Relaxed point defects in ScHf5N4 (C2/m)

Each is one defect in a periodic cell, named by the atoms that it adds and removes. Nearby atoms may have rearranged, and its site needn't be the most stable one. Unless it was free, the lattice is the bulk crystal's, which may come from another functional.

Cu in place of one Sc atom (CuHf30N24Sc5), relaxed in r2SCAN:
60
Lattice="5.2096 -4.8438 6.2962 5.2096 4.8438 6.2962 -3.1993 0 12.6114" pbc="T T T"
N 3.104 -1.625 5.632
N 3.107 1.626 5.634
Sc -1.595 -0.003 6.307
N 0.57 -0.001 6.7
Hf 2.753 -3.248 7.136
Hf 2.734 -0.002 7.132
Hf 2.771 3.251 7.133
N 4.773 -0.006 7.879
N 4.759 -3.179 7.958
N 4.749 3.142 7.969
Hf 0.327 -1.625 8.271
Hf 0.327 1.617 8.271
Hf 6.854 -3.254 8.377
Hf 6.876 0.001 8.388
Hf 6.832 3.253 8.372
Hf 4.133 -1.6 9.418
Hf 4.13 1.589 9.421
Hf -2.137 -0.01 9.509
Hf 1.679 -0.005 10.638
N 3.895 -3.234 10.989
N 3.887 -0.008 11.005
N 3.893 3.225 10.993
Hf 6.057 -3.224 11.497
Hf 6.036 -0.003 11.487
Hf 6.054 3.223 11.5
Hf -0.734 1.597 11.775
N 8.3 -0.009 11.92
N 1.433 -1.619 12.206
N 1.436 1.61 12.209
Sc 3.614 -1.622 12.603
Sc 3.614 1.611 12.603
N 5.796 -1.619 13.001
N 5.792 1.61 12.998
N -1.071 -0.009 13.288
Hf 1.172 -3.224 13.71
Hf 1.194 -0.003 13.719
Hf 1.175 3.223 13.708
N 3.334 -3.234 14.217
N 3.342 -0.008 14.202
N 3.336 3.224 14.213
Hf 5.549 -0.005 14.569
Hf 9.364 -0.01 15.698
Hf 3.094 -1.6 15.789
Hf 3.097 1.589 15.786
Hf 0.371 -3.254 16.831
Hf 0.351 0.001 16.819
Hf 0.394 3.252 16.835
Hf 6.901 -1.624 16.936
Hf 6.901 1.617 16.935
N 2.468 -3.178 17.247
N 2.478 3.14 17.239
N 2.455 -0.006 17.328
Hf 4.494 -0.001 18.074
Hf 4.457 3.249 18.074
N 6.658 -0.001 18.506
Cu 2.02 -4.479 18.907
Sc 2.014 -1.616 18.908
Sc 2.015 1.639 18.908
N 4.124 -1.626 19.575
N 4.121 1.626 19.574

Cu in place of one Hf atom (CuHf29N24Sc6), relaxed in r2SCAN:
60
Lattice="5.2096 -4.8438 6.2962 5.2096 4.8438 6.2962 -3.1993 0 12.6114" pbc="T T T"
Hf 3.426 -3.198 4.281
Hf 3.426 3.198 4.281
N 3.025 -1.676 5.79
N 3.025 1.676 5.79
Sc 5.186 -1.601 6.277
Sc -1.592 0 6.311
Sc 5.186 1.601 6.277
N 0.587 0 6.768
Hf 2.76 0 7.18
N 4.831 -3.22 7.895
N 4.835 0 7.866
N 4.831 3.22 7.895
Hf 0.242 -1.612 8.319
Hf 0.242 1.612 8.319
Hf 4.337 -1.618 9.432
Hf 4.337 1.618 9.432
Hf -2.321 0 9.492
Hf 1.762 0 10.599
N 3.932 -3.227 11.013
N 3.929 0 10.996
N 3.932 3.227 11.013
Hf 6.093 -3.236 11.566
Hf 6.05 0 11.593
Hf 6.093 3.236 11.566
N 8.267 0 12.041
N 1.454 -1.609 12.125
N 1.454 1.609 12.125
Sc 3.609 -1.619 12.609
Sc 10.404 0 12.613
Sc 3.609 1.619 12.609
N 5.758 -1.623 13.082
N 5.758 1.623 13.082
N -1.061 0 13.202
Hf 1.153 -3.23 13.643
Hf 7.934 -1.58 13.587
Hf 1.148 0 13.625
Hf 7.934 1.58 13.587
Hf 1.153 3.23 13.643
N 3.283 -3.228 14.216
N 3.273 0 14.224
N 3.283 3.228 14.216
Hf 5.457 0 14.622
Hf -1.435 -1.598 14.679
Hf -1.435 1.598 14.679
Hf 2.876 -1.601 15.792
Hf 9.546 0 15.752
Hf 2.876 1.601 15.792
Cu 0.476 0 16.303
Hf 6.98 -1.614 16.898
Hf 6.98 1.614 16.898
N 2.36 -3.214 17.32
N 2.434 0 17.284
N 2.36 3.214 17.32
Hf 4.468 -3.226 17.984
Hf 4.491 0 17.984
Hf 4.468 3.226 17.984
N 6.674 0 18.425
N 4.132 -1.618 19.475
N 4.132 1.618 19.475
Hf 3.786 0 20.962

Cu in place of one N atom (CuHf30N23Sc6), relaxed in r2SCAN:
60
Lattice="5.2096 -4.8438 6.2962 5.2096 4.8438 6.2962 -3.1993 0 12.6114" pbc="T T T"
N 3.087 -1.6 5.644
N 3.087 1.6 5.644
N 0.552 0 6.735
Hf 2.724 -3.228 7.143
Hf 2.72 0 7.112
Hf 2.724 3.228 7.143
N 4.738 0 7.841
N 4.731 -3.183 7.888
N 4.731 3.183 7.888
Hf 0.309 -1.612 8.286
Hf 0.309 1.612 8.286
Hf 6.837 0 8.354
Hf 6.762 -2.93 8.524
Hf 6.762 2.93 8.524
Hf 4.134 -1.599 9.405
Hf 4.134 1.599 9.405
Hf -2.178 0 9.52
Hf 1.696 0 10.627
N 3.893 -3.237 11.001
N 3.909 0 10.977
N 3.893 3.237 11.001
Hf 6.042 -3.227 11.522
Hf 6.07 0 11.473
Hf 6.042 3.227 11.522
N 8.293 0 11.938
N 1.483 -1.637 12.175
N 1.483 1.637 12.175
Sc 3.639 -1.637 12.588
Sc 10.369 0 12.574
Sc 3.639 1.637 12.588
N 5.776 -1.609 13.006
N 5.776 1.609 13.006
Cu -0.973 0 13.645
Hf 1.16 -3.199 13.709
Hf 1.367 0 13.676
Hf 1.16 3.199 13.709
N 3.333 -3.237 14.218
N 3.419 0 14.197
N 3.333 3.237 14.218
Hf 5.541 0 14.568
Hf 9.44 0 15.691
Hf 3.038 -1.616 15.798
Hf 3.038 1.616 15.798
Hf 0.265 0 16.679
Hf 0.344 -3.217 16.82
Hf 0.344 3.217 16.82
Hf 6.942 -1.597 16.91
Hf 6.942 1.597 16.91
N 2.457 -3.222 17.326
N 2.417 0 17.292
N 2.457 3.222 17.326
Hf 4.509 -3.149 18.007
Hf 4.5 0 18.013
Hf 4.509 3.149 18.007
N 6.662 0 18.517
Sc 1.991 -1.594 18.858
Sc 8.811 0 18.909
Sc 1.991 1.594 18.858
N 4.125 -1.547 19.509
N 4.125 1.547 19.509

Os in place of one Sc atom (Hf30N24OsSc5), relaxed in r2SCAN:
60
Lattice="5.2096 -4.8438 6.2962 5.2096 4.8438 6.2962 -3.1993 0 12.6114" pbc="T T T"
Os 0 0 0
N 3.102 -1.632 5.636
N 3.102 1.632 5.636
Sc 5.21 -1.611 6.296
Sc -1.6 0 6.306
Sc 5.21 1.611 6.296
N 0.564 0 6.698
Hf 2.738 -3.237 7.135
Hf 2.73 0 7.13
Hf 2.738 3.237 7.135
N 4.777 -3.245 7.881
N 4.767 0 7.877
N 4.777 3.245 7.881
Hf 0.318 -1.617 8.266
Hf 0.318 1.617 8.266
Hf 6.851 -3.249 8.383
Hf 6.873 0 8.396
Hf 6.851 3.249 8.383
Hf 4.142 -1.605 9.413
Hf 4.142 1.605 9.413
Hf -2.139 0 9.48
Hf 1.689 0 10.631
N 3.885 -3.225 10.981
N 3.889 0 10.988
N 3.885 3.225 10.981
Hf 6.055 -3.23 11.483
Hf 6.033 0 11.476
Hf 6.055 3.23 11.483
Hf -0.728 -1.607 11.773
Hf -0.728 1.607 11.773
N 8.304 0 11.931
N 1.433 -1.611 12.213
N 1.433 1.611 12.213
Sc 3.61 -1.621 12.602
Sc 3.61 1.621 12.602
N 5.787 -1.611 12.99
N 5.787 1.611 12.99
N -1.084 0 13.272
Hf 1.165 -3.23 13.72
Hf 1.187 0 13.728
Hf 1.165 3.23 13.72
N 3.335 -3.225 14.223
N 3.331 0 14.216
N 3.335 3.225 14.223
Hf 5.531 0 14.573
Hf 9.359 0 15.724
Hf 3.078 -1.605 15.791
Hf 3.078 1.605 15.791
Hf 0.368 -3.249 16.821
Hf 0.347 0 16.807
Hf 0.368 3.249 16.821
Hf 6.901 -1.617 16.938
Hf 6.901 1.617 16.938
N 2.443 -3.245 17.323
N 2.453 0 17.327
N 2.443 3.245 17.323
Hf 4.49 0 18.073
N 6.656 0 18.506
N 4.118 -1.632 19.568
N 4.118 1.632 19.568

Os in place of one Hf atom (Hf29N24OsSc6), relaxed in r2SCAN:
60
Lattice="5.2096 -4.8438 6.2962 5.2096 4.8438 6.2962 -3.1993 0 12.6114" pbc="T T T"
Hf 1.764 -1.567 2.138
Hf 1.764 1.571 2.138
Hf 3.499 -3.193 4.236
Hf 3.499 3.198 4.236
Hf 0.901 -1.562 5.201
Hf 0.901 1.567 5.201
N 3.088 -1.623 5.728
N 3.089 1.628 5.728
Sc 5.203 -4.842 6.326
Sc -1.592 0.002 6.286
N 0.589 0.002 6.746
Hf 2.773 0.002 7.137
N 4.815 -3.215 7.881
N 4.831 0.002 7.873
N 4.815 3.219 7.881
Hf 0.261 -1.613 8.288
Hf 0.261 1.618 8.289
Hf 4.294 -1.625 9.417
Hf 4.295 1.629 9.417
Hf -2.288 0.002 9.484
Hf 1.744 0.002 10.629
N 3.916 -3.224 10.998
N 3.921 0.002 10.984
N 3.916 3.228 10.998
Hf 6.067 0.002 11.547
N 8.287 0.002 11.988
N 1.455 -1.596 12.152
N 1.455 1.601 12.152
Sc 3.616 -1.618 12.603
Sc 3.616 1.622 12.603
N 5.767 -1.618 13.041
N 5.767 1.623 13.042
N -1.067 0.002 13.234
Hf 7.939 -1.594 13.508
Hf 7.939 1.599 13.508
Hf 1.165 -3.225 13.65
Hf 1.138 0.002 13.733
Hf 1.164 3.229 13.651
N 3.315 -3.226 14.215
N 3.296 0.002 14.238
N 3.315 3.231 14.215
Hf 5.471 0.003 14.602
Hf 9.457 0.002 15.717
Hf 2.843 -1.597 15.792
Hf 2.843 1.602 15.793
Os 0.291 0.004 16.759
Hf 6.962 -1.612 16.902
Hf 6.962 1.617 16.902
N 2.409 -3.219 17.336
N 2.433 0.002 17.306
N 2.409 3.224 17.336
Hf 4.485 -3.223 18.019
Hf 4.493 0.002 17.983
Hf 4.485 3.228 18.018
N 6.671 0.002 18.446
Sc 2.021 -1.612 18.912
Sc 2.021 1.617 18.912
N 4.144 -1.618 19.495
N 4.144 1.622 19.495
Hf 3.777 0.002 20.968

Os in place of one N atom (Hf30N23OsSc6), relaxed in r2SCAN:
60
Lattice="5.2096 -4.8438 6.2962 5.2096 4.8438 6.2962 -3.1993 0 12.6114" pbc="T T T"
N 3.08 -1.603 5.573
N 3.08 1.603 5.573
N 0.551 0 6.696
Hf 2.705 0 7.042
N 4.695 0 7.816
N 4.667 -3.174 7.891
N 4.667 3.174 7.891
Hf 0.34 -1.611 8.265
Hf 0.34 1.611 8.265
Hf 6.792 0 8.393
Hf 6.651 -2.837 8.542
Hf 6.651 2.837 8.542
Hf 4.042 -1.589 9.384
Hf 4.042 1.589 9.384
Hf -2.107 0 9.544
Hf 1.668 0 10.61
N 3.862 -3.235 10.989
N 3.881 0 10.966
N 3.862 3.235 10.989
Hf 6.053 0 11.434
Hf 6.023 -3.218 11.495
Hf 6.023 3.218 11.495
N 8.325 0 11.917
N 1.493 -1.657 12.192
N 1.493 1.657 12.192
Sc 3.662 -1.659 12.572
Sc 10.402 0 12.624
Sc 3.662 1.659 12.572
N 5.781 -1.609 12.971
N 5.781 1.609 12.971
Hf 7.918 -1.618 13.379
Hf 7.918 1.618 13.379
Hf 1.511 0 13.619
Hf 1.173 -3.215 13.753
Hf 1.173 3.215 13.753
Os -0.845 0 13.94
N 3.361 -3.244 14.231
N 3.511 0 14.215
N 3.361 3.244 14.231
Hf 5.602 0 14.56
Hf 9.333 0 15.695
Hf 3.12 -1.623 15.806
Hf 3.12 1.623 15.806
Hf 0.28 0 16.589
Hf 0.381 -3.241 16.801
Hf 0.381 3.241 16.801
Hf 6.9 -1.599 16.93
Hf 6.9 1.599 16.93
N 2.486 -3.217 17.34
N 2.453 0 17.265
N 2.486 3.217 17.34
Hf 4.512 0 18.045
Hf 4.501 -3.171 18.125
Hf 4.501 3.171 18.125
N 6.655 0 18.546
Sc 1.972 -1.566 18.822
Sc 1.972 1.566 18.822
Sc 8.807 0 18.912
N 4.111 -1.528 19.527
N 4.111 1.528 19.527

Re in place of one Sc atom (Hf30N24ReSc5), relaxed in r2SCAN:
60
Lattice="5.2096 -4.8438 6.2962 5.2096 4.8438 6.2962 -3.1993 0 12.6114" pbc="T T T"
Hf 3.429 0.003 4.254
N 3.083 -1.62 5.748
N 3.083 1.624 5.748
Re 5.212 -4.839 6.302
Sc -1.596 0.002 6.307
N 0.556 0.002 6.786
Hf 2.762 -3.237 7.238
Hf 2.749 0.002 7.247
Hf 2.762 3.242 7.239
N 4.858 -3.22 7.903
N 4.847 0.002 7.894
N 4.858 3.226 7.9
Hf 0.247 -1.613 8.313
Hf 0.247 1.617 8.313
Hf 4.335 -1.612 9.443
Hf 4.336 1.616 9.443
Hf -2.326 0.002 9.472
Hf 8.66 -1.605 10.551
Hf 1.771 0.003 10.593
Hf 8.66 1.609 10.551
N 3.94 -3.227 10.994
N 3.949 0.002 10.997
N 3.94 3.232 10.994
Hf 6.077 -3.226 11.581
Hf 6.081 0.002 11.571
Hf 6.077 3.231 11.58
N 8.293 0.002 12.032
N 1.451 -1.611 12.122
N 1.451 1.616 12.123
Sc 3.614 -1.615 12.603
Sc 3.614 1.62 12.603
N 5.777 -1.611 13.083
N 5.777 1.616 13.083
N -1.064 0.002 13.176
Hf 1.152 -3.226 13.625
Hf 1.148 0.002 13.636
Hf 1.152 3.23 13.625
N 3.288 -3.227 14.212
N 3.279 0.002 14.209
N 3.288 3.231 14.212
Hf 5.456 0.003 14.614
Hf -1.431 -1.605 14.656
Hf -1.431 1.608 14.655
Hf 9.555 0.002 15.732
Hf 2.893 -1.611 15.763
Hf 2.892 1.616 15.763
Hf 6.98 -1.612 16.893
Hf 6.98 1.616 16.893
N 2.37 -3.223 17.306
N 2.381 0.002 17.313
N 2.369 3.229 17.308
Hf 4.465 -3.238 17.968
Hf 4.479 0.002 17.959
Hf 4.465 3.242 17.968
N 6.673 0.002 18.421
Sc 2.015 -1.618 18.909
Sc 2.015 1.623 18.909
N 4.145 -1.62 19.46
N 4.145 1.624 19.46
Hf 3.8 0.002 20.953

Re in place of one Hf atom (Hf29N24ReSc6), relaxed in r2SCAN:
60
Lattice="5.2096 -4.8438 6.2962 5.2096 4.8438 6.2962 -3.1993 0 12.6114" pbc="T T T"
Sc -0.005 0.002 0.025
Hf 3.477 -3.188 4.247
Re 3.458 0.002 4.202
Hf 3.476 3.192 4.247
Hf 0.901 -1.565 5.226
Hf 0.901 1.57 5.227
N 3.097 -1.613 5.75
N 3.097 1.617 5.749
N 0.578 0.002 6.766
Hf 2.736 -3.232 7.223
Hf 2.77 0.002 7.171
Hf 2.736 3.237 7.224
N 4.83 -3.218 7.887
N 4.846 0.002 7.881
N 4.83 3.222 7.887
Hf 0.244 -1.613 8.299
Hf 0.244 1.617 8.299
Hf 4.331 -1.623 9.428
Hf 4.332 1.627 9.428
Hf -2.328 0.003 9.474
Hf 1.757 0.002 10.614
N 3.93 -3.224 10.996
N 3.935 0.002 10.985
N 3.93 3.229 10.996
Hf 6.075 0.002 11.567
N 8.285 0.002 12.008
N 1.458 -1.599 12.132
N 1.458 1.604 12.132
Sc 3.615 -4.841 12.582
Sc 3.616 -1.618 12.601
Sc 3.616 1.623 12.601
N 5.765 -1.615 13.061
N 5.765 1.62 13.061
N -1.064 0.002 13.205
Hf 1.16 -3.224 13.628
Hf 1.16 3.229 13.628
Hf 1.141 0.003 13.7
N 3.301 -3.225 14.213
N 3.292 0.002 14.227
N 3.301 3.23 14.213
Hf 5.453 0.003 14.607
Hf -1.41 -1.565 14.737
Hf -1.41 1.569 14.737
Hf 9.491 0.003 15.718
Hf 2.811 -1.596 15.782
Hf 2.81 1.601 15.782
Hf 6.974 -1.612 16.892
Hf 6.974 1.616 16.893
N 2.396 -3.222 17.331
N 2.401 0.003 17.322
N 2.396 3.227 17.331
Hf 4.482 -3.224 17.992
Hf 4.481 0.003 17.958
Hf 4.482 3.229 17.991
N 6.67 0.002 18.425
Sc 2.024 -1.61 18.91
Sc 2.024 1.615 18.91
N 4.151 -1.616 19.48
N 4.151 1.62 19.48
Hf 3.801 0.002 20.958

Re in place of one N atom (Hf30N23ReSc6), relaxed in r2SCAN:
60
Lattice="5.2096 -4.8438 6.2962 5.2096 4.8438 6.2962 -3.1993 0 12.6114" pbc="T T T"
Sc -0.003 0 0.056
N 3.077 -1.607 5.562
N 3.077 1.607 5.562
N 0.552 0 6.685
Hf 2.702 0 7.04
N 4.691 0 7.813
N 4.652 -3.177 7.888
N 4.652 3.177 7.888
Hf 0.344 -1.611 8.255
Hf 0.344 1.611 8.255
Hf 6.788 0 8.398
Hf 6.631 -2.854 8.535
Hf 6.631 2.854 8.535
Hf 4.032 -1.591 9.378
Hf 4.032 1.591 9.378
Hf -2.091 0 9.55
Hf 1.659 0 10.605
N 3.855 -3.234 10.983
N 3.873 0 10.962
N 3.855 3.234 10.983
Hf 6.046 0 11.428
Hf 6.019 -3.221 11.488
Hf 6.019 3.221 11.488
N 8.331 0 11.916
N 1.497 -1.671 12.183
N 1.497 1.671 12.183
Sc 3.662 -1.665 12.564
Sc 3.662 1.665 12.564
N 5.777 -1.608 12.962
N 5.777 1.608 12.962
Hf 7.912 -1.62 13.368
Hf 7.912 1.62 13.368
Hf 1.534 0 13.583
Hf 1.179 -3.219 13.758
Hf 1.179 3.219 13.758
Re -0.791 0 13.987
N 3.364 -3.245 14.231
N 3.507 0 14.231
N 3.364 3.245 14.231
Hf 5.607 0 14.555
Hf 9.313 0 15.7
Hf 3.138 -1.629 15.807
Hf 3.138 1.629 15.807
Hf 0.296 0 16.616
Hf 0.392 -3.247 16.802
Hf 0.392 3.247 16.802
Hf 6.888 -1.601 16.927
Hf 6.888 1.601 16.927
N 2.493 -3.219 17.342
N 2.463 0 17.261
N 2.493 3.219 17.342
Hf 4.511 0 18.054
Hf 4.5 -3.171 18.16
Hf 4.5 3.171 18.16
N 6.651 0 18.55
Sc 1.968 -1.565 18.825
Sc 1.968 1.565 18.825
Sc 8.804 0 18.909
N 4.107 -1.518 19.537
N 4.107 1.518 19.537

W in place of one Sc atom (Hf30N24Sc5W), relaxed in r2SCAN:
60
Lattice="5.2096 -4.8438 6.2962 5.2096 4.8438 6.2962 -3.1993 0 12.6114" pbc="T T T"
W 0 0 0
Hf 3.398 0 4.263
N 3.071 -1.617 5.775
N 3.071 1.617 5.775
Sc 5.21 -1.618 6.296
Sc -1.6 0 6.306
Sc 5.21 1.618 6.296
N 0.545 0 6.81
Hf 2.756 -3.239 7.262
Hf 2.746 0 7.272
Hf 2.756 3.239 7.262
N 4.87 -3.229 7.882
N 4.859 0 7.894
N 4.87 3.229 7.882
Hf 0.219 -1.613 8.327
Hf 0.219 1.613 8.327
Hf 4.395 -1.624 9.441
Hf 4.395 1.624 9.441
Hf -2.388 0 9.471
Hf 8.625 -1.61 10.56
Hf 1.796 0 10.581
Hf 8.625 1.61 10.56
N 3.949 -3.231 11.001
N 3.96 0 10.991
N 3.949 3.231 11.001
Hf 6.076 -3.229 11.601
Hf 6.089 0 11.597
Hf 6.076 3.229 11.601
N 1.458 -1.617 12.096
N 8.289 0 12.062
N 1.458 1.617 12.096
Sc 3.61 -1.617 12.602
Sc 3.61 1.617 12.602
N 5.761 -1.617 13.108
N -1.069 0 13.142
N 5.761 1.617 13.108
Hf 1.144 -3.229 13.603
Hf 1.131 0 13.607
Hf 1.144 3.229 13.603
N 3.271 -3.231 14.203
N 3.26 0 14.212
N 3.271 3.231 14.203
Hf -1.406 -1.61 14.644
Hf 5.424 0 14.622
Hf -1.406 1.61 14.644
Hf 9.608 0 15.733
Hf 2.825 -1.624 15.763
Hf 2.825 1.624 15.763
Hf 7.001 -1.613 16.877
Hf 7.001 1.613 16.877
N 2.35 -3.229 17.322
N 2.361 0 17.31
N 2.35 3.229 17.322
Hf 4.464 -3.239 17.942
Hf 4.474 0 17.932
Hf 4.464 3.239 17.942
N 6.674 0 18.394
N 4.149 -1.617 19.429
N 4.149 1.617 19.429
Hf 3.821 0 20.941

W in place of one Hf atom (Hf29N24Sc6W), relaxed in r2SCAN:
60
Lattice="5.2096 -4.8438 6.2962 5.2096 4.8438 6.2962 -3.1993 0 12.6114" pbc="T T T"
Sc -0.006 0 0.017
W 3.405 0 4.243
Hf 3.43 -3.195 4.266
Hf 3.43 3.195 4.266
Hf 0.893 -1.58 5.276
Hf 0.893 1.58 5.276
N 3.087 -1.612 5.783
N 3.087 1.612 5.783
N 0.556 0 6.803
Hf 2.762 0 7.228
Hf 2.743 -3.228 7.263
Hf 2.743 3.228 7.263
N 4.854 -3.223 7.895
N 4.864 0 7.887
N 4.854 3.223 7.895
Hf 0.211 -1.615 8.318
Hf 0.211 1.615 8.318
Hf 4.401 -1.621 9.446
Hf 4.401 1.621 9.446
Hf 1.783 0 10.586
N 3.95 -3.227 10.998
N 3.952 0 10.989
N 3.95 3.227 10.998
Hf 6.08 0 11.604
N 1.461 -1.606 12.092
N 8.276 0 12.052
N 1.461 1.606 12.092
Sc 3.611 -1.62 12.599
Sc 3.611 1.62 12.599
N 5.757 -1.616 13.098
N 5.757 1.616 13.098
N -1.06 0 13.155
Hf 1.148 -3.226 13.59
Hf 1.137 0 13.637
Hf 1.148 3.226 13.59
N 3.273 -3.227 14.207
N 3.271 0 14.213
N 3.273 3.227 14.207
Hf 5.419 0 14.619
Hf -1.372 -1.574 14.703
Hf -1.372 1.574 14.703
Hf 9.571 0 15.728
Hf 2.75 -1.6 15.762
Hf 2.75 1.6 15.762
Hf 6.997 -1.616 16.875
Hf 6.997 1.616 16.875
N 2.368 -3.227 17.321
N 2.359 0 17.323
N 2.368 3.227 17.321
Hf 4.471 -3.228 17.944
Hf 4.465 0 17.918
Hf 4.471 3.228 17.944
N 6.668 0 18.386
Sc 2.018 -1.611 18.907
Sc 8.818 0 18.881
Sc 2.018 1.611 18.907
N 4.154 -1.614 19.443
N 4.154 1.614 19.443
Hf 3.829 0 20.94
Hf 8.014 0 22.049

W in place of one N atom (Hf30N23Sc6W), relaxed in r2SCAN:
60
Lattice="5.2096 -4.8438 6.2962 5.2096 4.8438 6.2962 -3.1993 0 12.6114" pbc="T T T"
Sc 0.013 0 0.067
N 3.07 -1.619 5.576
N 3.07 1.619 5.576
N 0.547 0 6.688
Hf 2.7 0 7.066
N 4.694 0 7.817
N 4.647 -3.178 7.878
N 4.647 3.178 7.878
Hf 0.331 -1.612 8.248
Hf 0.331 1.612 8.248
Hf 6.794 0 8.386
Hf 6.618 -2.833 8.526
Hf 6.618 2.833 8.526
Hf 4.047 -1.595 9.378
Hf 4.047 1.595 9.378
Hf -2.099 0 9.551
Hf 1.664 0 10.576
N 3.852 -3.239 10.981
N 3.885 0 10.956
N 3.852 3.239 10.981
Hf 6.046 0 11.431
Hf 6.017 -3.23 11.487
Hf 6.017 3.23 11.487
N 8.332 0 11.918
N 1.499 -1.678 12.149
N 1.499 1.678 12.149
Sc 3.661 -1.672 12.552
Sc 3.661 1.672 12.552
N 5.772 -1.609 12.96
N 5.772 1.609 12.96
Hf 7.907 -1.617 13.373
Hf 7.907 1.617 13.373
Hf 1.553 0 13.515
Hf 1.174 -3.216 13.749
Hf 1.174 3.216 13.749
W -0.712 0 14.127
N 3.355 -3.246 14.222
N 3.488 0 14.25
N 3.355 3.246 14.222
Hf 5.593 0 14.551
Hf 9.339 0 15.698
Hf 3.127 -1.635 15.805
Hf 3.127 1.635 15.805
Hf 0.313 0 16.727
Hf 0.395 -3.248 16.8
Hf 0.395 3.248 16.8
Hf 6.887 -1.602 16.912
Hf 6.887 1.602 16.912
N 2.49 -3.228 17.345
N 2.463 0 17.262
N 2.49 3.228 17.345
Hf 4.508 0 18.041
Hf 4.502 -3.186 18.169
Hf 4.502 3.186 18.169
N 6.643 0 18.543
Sc 1.971 -1.574 18.837
Sc 1.971 1.574 18.837
Sc 8.798 0 18.904
N 4.106 -1.516 19.521
N 4.106 1.516 19.521

Nb in place of one Sc atom (Hf30N24NbSc5), relaxed in r2SCAN:
60
Lattice="5.2096 -4.8438 6.2962 5.2096 4.8438 6.2962 -3.1993 0 12.6114" pbc="T T T"
Hf 3.404 0.002 4.266
N 3.07 -1.614 5.775
N 3.07 1.618 5.776
Sc -1.595 0.002 6.307
N 0.549 0.002 6.814
Hf 2.755 -3.235 7.267
Hf 2.748 0.002 7.274
Hf 2.755 3.239 7.267
N 4.866 -3.214 7.896
N 4.863 0.002 7.894
N 4.866 3.219 7.896
Hf 0.222 -1.611 8.329
Hf 0.222 1.616 8.329
Hf 4.401 -1.62 9.443
Hf 4.401 1.625 9.443
Hf -2.384 0.002 9.467
Hf 8.628 -1.609 10.564
Hf 1.8 0.002 10.583
Hf 8.628 1.614 10.564
N 3.953 -3.229 11.006
N 3.957 0.002 10.995
N 3.953 3.233 11.006
Hf 6.077 -3.229 11.603
Hf 6.084 0.002 11.602
Hf 6.077 3.233 11.603
N 1.465 -1.615 12.096
N 8.266 0.002 12.06
N 1.465 1.62 12.096
Sc 3.614 -1.615 12.603
Nb -3.195 0.002 12.614
Sc 3.614 1.62 12.603
N 5.763 -1.615 13.11
N -1.038 0.002 13.147
N 5.762 1.62 13.11
Hf 1.151 -3.228 13.603
Hf 1.145 0.002 13.606
Hf 1.151 3.233 13.604
N 3.276 -3.229 14.201
N 3.271 0.002 14.211
N 3.276 3.233 14.201
Hf -1.4 -1.608 14.643
Hf 5.427 0.002 14.624
Hf -1.4 1.613 14.643
Hf 9.613 0.002 15.74
Hf 2.828 -1.62 15.764
Hf 2.827 1.625 15.764
Hf 7.006 -1.611 16.877
Hf 7.006 1.615 16.877
N 2.361 -3.215 17.311
N 2.365 0.002 17.313
N 2.362 3.22 17.312
Hf 4.472 -3.234 17.94
Hf 4.48 0.002 17.932
Hf 4.473 3.239 17.94
N 6.679 0.002 18.393
Sc 2.014 -1.609 18.909
Sc 2.015 1.613 18.909
N 4.158 -1.614 19.432
N 4.158 1.618 19.432
Hf 3.824 0.002 20.94

Nb in place of one Hf atom (Hf29N24NbSc6), relaxed in r2SCAN:
60
Lattice="5.2096 -4.8438 6.2962 5.2096 4.8438 6.2962 -3.1993 0 12.6114" pbc="T T T"
Sc -0.003 0 0.008
Hf -0.776 0 3.157
Nb 3.365 0 4.265
N 3.066 -1.632 5.807
N 3.066 1.632 5.807
N 0.546 0 6.833
Hf 2.75 -3.232 7.295
Hf 2.759 0 7.261
Hf 2.75 3.232 7.295
N 4.869 -3.226 7.895
N 4.868 0 7.889
N 4.869 3.226 7.895
Hf 0.196 -1.616 8.334
Hf 0.196 1.616 8.334
Hf 4.44 -1.616 9.455
Hf 4.44 1.616 9.455
Hf 8.61 -1.631 10.573
Hf 1.804 0 10.571
Hf 8.61 1.631 10.573
N 3.965 -3.228 11.003
N 3.963 0 10.996
N 3.965 3.228 11.003
Hf 6.091 -3.247 11.611
Hf 6.079 0 11.626
Hf 6.091 3.247 11.611
N 1.465 -1.612 12.073
N 8.272 0 12.081
N 1.465 1.612 12.073
Sc 3.611 -1.617 12.601
Sc 3.611 1.617 12.601
N 5.755 -1.614 13.125
N -1.055 0 13.123
N 5.755 1.614 13.125
Hf 1.145 -3.228 13.575
Hf 1.141 0 13.59
Hf 1.145 3.228 13.575
N 3.259 -3.227 14.202
N 3.258 0 14.204
N 3.259 3.227 14.202
Hf 5.407 0 14.632
Hf -1.369 -1.595 14.658
Hf -1.369 1.595 14.658
Hf 2.747 -1.604 15.753
Hf 2.747 1.604 15.753
Hf 7.02 -1.615 16.867
Hf 7.02 1.615 16.867
N 2.352 -3.228 17.312
N 2.362 0 17.309
N 2.352 3.228 17.312
Hf 4.469 -3.228 17.913
Hf 4.468 0 17.905
Hf 4.469 3.228 17.913
N 6.676 0 18.368
Sc 2.011 -1.608 18.896
Sc 8.82 0 18.89
Sc 2.011 1.608 18.896
N 4.157 -1.613 19.418
N 4.157 1.613 19.418
Hf 3.838 0 20.932
Hf 7.984 0 22.043
